Relaxed point defects in MnGeN2 (Pna21)

Each is one defect in a periodic cell, named by the atoms that it adds and removes. Nearby atoms may have rearranged, and its site needn't be the most stable one. Unless it was free, the lattice is the bulk crystal's, which may come from another functional.

One interstitial Ni atom (Ge16Mn16N32Ni), relaxed in r2SCAN with the lattice free:
65
Lattice="5.4462 -6.6077 5.2557 5.4655 -6.6307 -5.3048 5.5199 6.653 -5.2759" pbc="T T T"
Mn 10.571 -0.8 -7.967
N 10.658 -4.001 -6.101
N 7.874 0.691 -6.066
N 7.614 -2.392 -5.869
N 10.302 -1.035 -5.896
Mn 5.922 -5.808 -5.38
Mn 8.682 -4.148 -5.375
Mn 11.395 -5.788 -5.325
Mn 14.088 -4.082 -5.315
Ge 5.856 -2.514 -5.28
Ge 11.355 -2.467 -5.326
Ge 8.522 -0.887 -5.32
Mn 5.887 0.836 -5.315
Mn 8.624 2.51 -5.307
Ge 5.939 4.179 -5.298
N 8.566 -7.318 -3.491
N 14.037 -7.278 -3.45
N 11.318 -2.583 -3.461
N 5.823 -2.632 -3.418
N 8.557 -0.688 -3.442
N 5.859 4.022 -3.432
N 6.038 -5.683 -3.296
N 8.808 -4.232 -3.298
N 11.514 -5.635 -3.228
N 14.25 -4.247 -3.219
N 6.055 0.977 -3.213
N 3.329 2.366 -3.172
N 8.796 2.37 -3.213
Ge 7.864 -5.761 -2.756
Mn 7.763 -9.083 -2.698
Mn 13.245 -9.083 -2.715
Mn 10.51 -7.42 -2.662
Ge 13.292 -5.765 -2.68
Ge 5.081 -4.17 -2.688
Ge 10.571 -4.108 -2.697
Mn 5.056 -0.825 -2.673
Ge 7.832 0.85 -2.664
Ge 5.122 2.498 -2.656
Mn 7.788 -2.496 -2.634
Mn 10.514 -0.845 -2.636
N 8.248 -5.856 -0.921
N 10.526 -10.612 -0.786
N 5.064 -3.96 -0.791
N 10.685 -3.944 -0.84
N 2.431 0.699 -0.807
N 7.897 0.755 -0.799
Ni 6.717 -4.88 -0.715
N 7.608 -8.92 -0.603
N 10.395 -7.606 -0.563
N 2.195 -2.329 -0.575
N 7.674 -2.258 -0.55
N 4.945 -0.944 -0.572
N 10.406 -0.927 -0.564
Ge 8.608 -7.428 -0.051
Mn 8.777 -3.994 0.007
Ge 5.889 -2.457 0.002
Ge 3.164 -0.819 -0.041
Ge 8.631 -0.757 -0.011
Mn 5.23 -6.031 0.412
N 8.524 -7.289 1.814
N 5.801 -2.593 1.869
N 5.967 -5.654 2.235
Mn 7.759 -9.089 2.581
Ge 7.804 -5.765 2.584
Ge 5.039 -4.086 2.665
